Relaxed surfaces of PTe23Mg2Sn10In12 (Imm2)

Miller indices refer to the conventional cell with roughly a = 8.8 Å, b = 12.4 Å, c = 26.3 Å. A slab's termination, or an adsorbate's site, needn't be the most stable one. Unless it was free, the lattice is the bulk crystal's, which may come from another functional.

A (103) slab (24 In, 4 Mg, 2 P, 20 Sn and 46 Te atoms), relaxed in r2SCAN+rVV10 with the first 48 atoms held:
96
Lattice="12.3688 0 0 -6.1844 18.6392 0 0 0 24.117" pbc="T T F"
Mg 6.184 6.361 10.067
Te 6.184 9.363 10.28
Sn 6.184 12.562 10.307
In 0 0.192 10.437
Te 3.101 0.163 10.426
Te 9.268 0.163 10.426
Te 0 3.269 10.398
Sn 3.109 3.276 10.404
Sn 9.26 3.276 10.404
In 0 6.365 10.361
Te 3.229 6.358 10.366
Te 9.14 6.358 10.366
Te 0 9.448 10.364
Sn -3.101 9.458 10.374
Sn 3.101 9.458 10.374
Te -3.092 12.57 10.386
Te 3.092 12.57 10.386
Sn -3.09 15.697 10.399
Te 0 15.734 10.436
Sn 3.09 15.697 10.399
Te 6.184 15.7 10.403
Te 6.184 3.357 10.484
Sn 0 12.611 10.482
In 6.184 0.213 10.734
Te 6.184 6.286 13.383
Te 0 0.183 13.492
In 3.347 0.199 13.508
In 9.022 0.199 13.508
Mg 6.184 2.971 13.493
In 0 3.265 13.494
Te 3.229 3.27 13.487
Te 9.14 3.27 13.487
Te 0 6.386 13.482
In 3.102 6.381 13.477
In 9.267 6.381 13.477
Sn 6.184 9.423 13.478
Te -3.092 9.503 13.485
Te 3.092 9.503 13.485
Sn 0 9.599 13.525
In -3.085 12.649 13.531
In 3.085 12.649 13.531
Te 6.184 12.628 13.51
Te -3.083 15.757 13.504
Te 3.083 15.757 13.504
In 6.184 15.768 13.533
P 6.184 0.243 13.551
Te 0 12.707 13.589
In 0 16.065 13.551
Te 0 0.369 7.229
Te 3.11 3.315 7.197
Te 9.259 3.315 7.197
Te 0 6.29 7.166
Te 3.337 9.352 7.175
Te 9.032 9.352 7.175
Te 0 12.53 7.216
Te 6.184 12.578 7.2
Te 6.184 0.243 7.3
In 0 9.407 7.297
Te -3.081 15.743 7.291
Te 3.081 15.743 7.291
P 6.184 6.25 7.448
In 3.389 6.336 7.399
In 8.98 6.336 7.399
In -3.081 12.534 7.37
In 3.081 12.534 7.37
Sn 6.184 15.587 7.42
In 3.119 0.217 7.45
In 9.25 0.217 7.45
In 0 3.35 7.47
In 6.184 3.532 7.464
Mg 6.184 8.84 7.483
Sn 0 15.819 7.469
Mg 6.184 0.203 16.129
In 0 0.16 16.404
Te 6.184 3.145 16.432
Sn 6.184 6.353 16.356
Sn 3.107 3.274 16.451
Sn 9.261 3.274 16.451
Sn 0 6.416 16.465
Sn -3.096 9.524 16.461
Sn 3.096 9.524 16.461
In 6.184 12.648 16.473
Sn -3.085 15.758 16.484
Sn 3.085 15.758 16.484
Te 3.209 0.181 16.578
Te 9.16 0.181 16.578
Te 0 3.145 16.618
Te 3.098 6.379 16.555
Te 9.27 6.379 16.555
Te 0 9.475 16.621
Te 6.184 9.52 16.584
In 0 12.692 16.619
Te 0 15.925 16.623
Te -3.129 12.624 16.73
Te 3.129 12.624 16.73
Te 6.184 15.794 16.763

A (103) slab (24 In, 4 Mg, 2 P, 20 Sn and 46 Te atoms), relaxed in r2SCAN+rVV10 with the first 48 atoms held:
96
Lattice="12.3688 0 0 -6.1844 18.6392 0 0 0 24.0751" pbc="T T F"
Te 0 6.09 10.486
In 2.838 0.004 10.611
In 9.531 0.004 10.611
Mg 0 2.775 10.596
Te 2.956 3.074 10.59
In 6.184 3.07 10.597
Te 9.413 3.074 10.59
In 3.082 6.185 10.58
Te 6.184 6.191 10.585
In 9.286 6.185 10.58
Sn 0 9.228 10.581
Te 3.093 9.308 10.588
Te 9.276 9.308 10.588
Sn 6.184 9.404 10.628
Te 0 12.432 10.614
In -3.099 12.453 10.634
In 3.099 12.453 10.634
Te -3.101 15.561 10.607
In 0 15.572 10.636
Te 3.101 15.561 10.607
Te 0 18.627 10.595
P 0 0.047 10.654
Te 6.184 12.512 10.692
In 6.184 15.869 10.654
Mg 0 0.018 13.383
Te 0 3.02 13.596
Sn 0 6.218 13.622
Te 2.956 0.015 13.682
In 6.184 0.021 13.677
Te 9.413 0.015 13.682
Sn 3.083 3.115 13.69
Te 6.184 3.105 13.68
Sn 9.286 3.115 13.69
Te 3.093 6.226 13.702
Te 9.276 6.226 13.702
Sn -3.095 9.353 13.715
Te 0 9.357 13.719
Sn 3.095 9.353 13.715
Te -3.101 12.458 13.742
Te 3.101 12.458 13.742
Sn -3.109 15.572 13.72
Te 0 15.565 13.714
Sn 3.109 15.572 13.72
Sn 6.184 6.267 13.798
Te 6.184 9.39 13.752
In 0 12.488 13.753
Te 6.184 15.653 13.8
In 6.184 12.509 14.05
Te 6.184 3.066 7.352
Te 2.891 6.187 7.421
Te 9.478 6.187 7.421
Te 2.989 0 7.487
Te 9.38 0 7.487
In 6.184 6.187 7.523
Te 0 9.214 7.506
Te 6.184 9.331 7.481
Te -3.095 12.419 7.541
Te 3.095 12.419 7.541
Te 0 15.602 7.493
Te 6.184 15.652 7.519
Te 0 3.054 7.636
Sn 3.074 3.115 7.618
Sn 9.295 3.115 7.618
Sn 3.082 9.285 7.615
Sn 9.286 9.285 7.615
Sn 0 12.459 7.622
Sn -3.103 15.546 7.634
Sn 3.103 15.546 7.634
In 6.184 0.054 7.665
Mg 0 6.222 7.67
Sn 6.184 12.452 7.73
In 0 0.02 8.007
Sn 0 2.955 16.619
Mg 6.184 15.249 16.609
In -3.112 18.62 16.64
In 3.112 18.62 16.64
Sn 6.184 3.169 16.656
In 3.08 6.297 16.72
In 9.289 6.297 16.72
In 0 9.405 16.71
In -3.329 12.483 16.732
In 3.329 12.483 16.732
P 6.184 12.588 16.708
In 0 15.488 16.69
Te 6.184 18.555 16.732
Te 3.093 3.07 16.793
Te 9.275 3.07 16.793
In 6.184 9.798 16.797
Te 6.184 6.209 16.904
Te 0 6.329 16.868
Te -3.095 9.423 16.942
Te 3.095 9.423 16.942
Te 0 12.492 16.948
Te -3.246 15.545 16.896
Te 3.246 15.545 16.896
Te 0 18.509 16.898

A (010) slab (24 In, 4 Mg, 2 P, 20 Sn and 46 Te atoms), relaxed in r2SCAN+rVV10 with the first 48 atoms held:
96
Lattice="8.7404 0 0 0 26.4977 0 0 0 23.8711" pbc="T T F"
In 0 26.493 10.008
Te 2.175 24.325 10.126
Te 6.566 24.325 10.126
Sn 4.37 26.489 10.246
Te 2.165 2.188 10.253
Te 6.576 2.188 10.253
Sn 0 4.415 10.26
In 4.37 4.378 10.255
Te 2.19 6.646 10.262
Te 6.55 6.646 10.262
In 0 8.871 10.272
Sn 4.37 8.867 10.271
Sn 0 13.24 10.279
Te 2.206 15.437 10.271
Te 6.535 15.437 10.271
In 0 17.627 10.269
Sn 4.37 17.664 10.265
Te 2.18 19.895 10.263
Te 6.561 19.895 10.263
Sn 0 22.115 10.253
In 4.37 22.12 10.252
Te 2.195 11.076 10.399
Te 6.545 11.076 10.399
In 4.37 13.244 10.517
Te 0 0.018 13.354
Te 4.37 0 13.354
In 2.178 2.16 13.354
In 6.563 2.16 13.354
Te 0 4.41 13.354
Te 4.37 4.408 13.354
Sn 2.139 6.708 13.354
Sn 6.601 6.708 13.354
Te 0 9.005 13.354
Te 4.37 9 13.354
Mg 2.41 11.284 13.354
Mg 6.33 11.284 13.354
Te 0 13.126 13.354
P 4.37 13.182 13.354
In 2.389 15.185 13.354
In 6.351 15.185 13.354
Te 0 17.545 13.354
Te 4.37 17.611 13.354
Sn 2.141 19.799 13.354
Sn 6.6 19.799 13.354
Te 0 22.13 13.354
Te 4.37 22.113 13.354
In 2.167 24.323 13.354
In 6.573 24.323 13.354
Te 4.37 13.281 7.049
In 2.008 1.925 7.139
In 6.732 1.925 7.139
Te 0 4.471 7.135
Te 4.37 4.469 7.145
Te 0 13.261 7.126
Te 0 17.444 7.115
Te 4.37 17.592 7.14
Te 0 22.354 7.1
Te 4.37 26.144 7.115
Te 0 9.145 7.177
Te 4.37 9.096 7.153
Sn 2.259 19.992 7.247
Sn 6.481 19.992 7.247
Te 4.37 22.084 7.186
Sn 2.224 6.504 7.26
Sn 6.517 6.504 7.26
In 2.182 15.432 7.335
In 6.558 15.432 7.335
In 2.212 11.117 7.392
In 6.528 11.117 7.392
Mg 1.853 24.643 7.35
Mg 6.887 24.643 7.35
P 0 26.451 7.372
In 4.37 13.242 15.992
In 0 0.003 16.298
Sn 4.37 -0.002 16.326
Sn 0 4.391 16.324
In 4.37 4.41 16.302
In 0 8.845 16.308
Sn 4.37 8.84 16.311
Te 2.23 11.102 16.327
Te 6.51 11.102 16.327
Sn 0 13.241 16.3
In 0 17.61 16.329
Sn 4.37 17.639 16.316
Sn 0 22.098 16.326
In 4.37 22.091 16.317
Te 2.199 6.642 16.503
Te 6.541 6.642 16.503
Te 2.25 15.381 16.486
Te 6.491 15.381 16.486
Te 2.184 19.888 16.49
Te 6.556 19.888 16.49
Te 2.175 24.328 16.55
Te 6.566 24.328 16.55
Te 2.165 2.212 16.556
Te 6.575 2.212 16.556

A (001) slab (12 In, 2 Mg, 1 P, 10 Sn and 23 Te atoms), relaxed in r2SCAN+rVV10 with the first 16 atoms held:
48
Lattice="8.7404 0 0 0 12.3688 0 0 0 25.4816" pbc="T T F"
Mg 2.41 6.184 11.323
Mg 6.33 6.184 11.323
In 2.203 0 11.533
In 6.537 0 11.533
Te 2.195 3.229 11.531
Te 6.545 3.229 11.531
Te 2.195 9.14 11.531
Te 6.545 9.14 11.531
Te 0 6.184 13.602
Te 4.37 6.184 13.607
Te 0 0 13.743
Te 4.37 0 13.726
In 0 3.102 13.736
Sn 4.37 3.101 13.741
In 0 9.267 13.736
Sn 4.37 9.267 13.741
In 2.258 0 6.983
In 6.483 0 6.983
Te 2.263 3.487 7.055
Te 6.478 3.487 7.055
Te 2.263 8.882 7.055
Te 6.478 8.882 7.055
In 2.395 6.184 7.84
In 6.345 6.184 7.84
Te 0 0 9.096
Sn 0 3.108 9.094
Sn 0 9.26 9.094
Te 4.37 0 9.232
In 4.37 3.261 9.279
In 4.37 9.108 9.279
P 4.37 6.184 9.547
Te 0 6.184 9.584
Te 2.097 3.087 16.036
Te 6.643 3.087 16.036
Te 2.097 9.282 16.036
Te 6.643 9.282 16.036
Sn 2.143 6.184 16.097
Sn 6.598 6.184 16.097
Sn 2.187 0 16.192
Sn 6.553 0 16.192
Sn 0 3.089 18.132
In 4.37 3.104 18.066
Sn 0 9.28 18.132
In 4.37 9.264 18.066
Te 0 6.184 18.19
Te 0 0 18.268
Te 4.37 6.184 18.257
Te 4.37 0 18.355

A (101) slab (24 In, 4 Mg, 2 P, 20 Sn and 46 Te atoms), relaxed in r2SCAN+rVV10 with the first 41 atoms held:
96
Lattice="12.3688 0 0 -6.1844 13.951 0 0 0 30.9175" pbc="T T F"
Mg 6.184 13.693 11.455
Sn 0 4.172 12.631
Te 3.093 4.215 12.699
Te 9.276 4.215 12.699
In -3.347 11.218 12.703
Te 0 11.196 12.695
In 3.347 11.218 12.703
P 6.184 11.276 12.722
Sn 6.184 4.294 12.766
Te 0 1.297 14.032
In 6.184 8.754 13.976
Sn 3.083 1.424 14.074
Te 6.184 1.41 14.069
Sn 9.286 1.424 14.074
Te -3.101 8.457 14.071
In 0 8.48 14.093
Te 3.101 8.457 14.071
Mg 6.184 12.465 15.178
Te -3.229 12.595 15.447
In 0 12.599 15.44
Te 3.229 12.595 15.447
Te 0 5.658 15.471
In 3.099 5.686 15.48
In 9.27 5.686 15.48
Te 6.184 5.765 15.506
Te 3.093 2.849 16.839
Te 9.276 2.849 16.839
Sn 6.184 2.953 16.833
Sn 0 2.775 16.869
Te 0 9.844 16.851
Sn -3.109 9.853 16.854
Sn 3.109 9.853 16.854
Te 6.184 9.961 16.89
In 3.082 0.05 18.222
Te 6.184 0.057 18.225
In 9.286 0.05 18.222
Te 6.184 13.874 18.18
Te -3.101 7.075 18.26
In 0 7.106 18.257
Te 3.101 7.075 18.26
In 6.184 7.257 18.513
Te 0 8.503 7.206
In -3.108 8.373 7.33
In 3.108 8.373 7.33
Te 6.184 8.559 7.263
Te 3.102 5.526 8.492
Te 9.267 5.526 8.492
Sn 0 5.758 8.565
Sn 6.184 5.907 8.563
Sn -3.119 12.534 8.603
Sn 3.119 12.534 8.603
Te 0 12.623 8.626
Te 6.184 12.633 8.798
In 0 9.954 9.811
Te 6.184 2.707 9.923
Te 0 2.64 9.968
In 3.09 2.825 10.013
In 9.278 2.825 10.013
Te -3.094 9.882 9.981
Te 3.094 9.882 9.981
In 6.184 10.051 10.098
In 6.184 0.007 11.235
Sn 3.087 6.89 11.184
Sn 9.282 6.89 11.184
Te 0 7.03 11.232
Te 6.184 7.095 11.281
Te -3.15 13.87 11.256
Te 3.15 13.87 11.256
Te 6.184 4.275 19.581
Te 0 4.355 19.651
In 0 11.148 19.672
Mg 6.184 11.095 19.678
Te -3.185 11.225 19.679
Te 3.185 11.225 19.679
Sn 3.111 4.211 19.871
Sn 9.258 4.211 19.871
Sn 0 1.35 20.798
P 6.184 8.515 20.837
Te 3.089 1.432 20.948
Te 9.28 1.432 20.948
Sn 6.184 1.255 20.982
In -3.337 8.33 21.104
In 3.337 8.33 21.104
Te 0 8.38 21.051
In 6.184 6.108 21.853
Te 6.184 12.589 22.19
Sn -3.129 12.339 22.439
Sn 3.129 12.339 22.439
Te 0 12.435 22.359
Te 3.45 5.634 22.531
Te 8.918 5.634 22.531
In 0 5.651 22.494
Mg 6.184 9.894 23.017
Te -3.468 9.657 23.719
Te 3.468 9.657 23.719
In 0 9.672 23.91
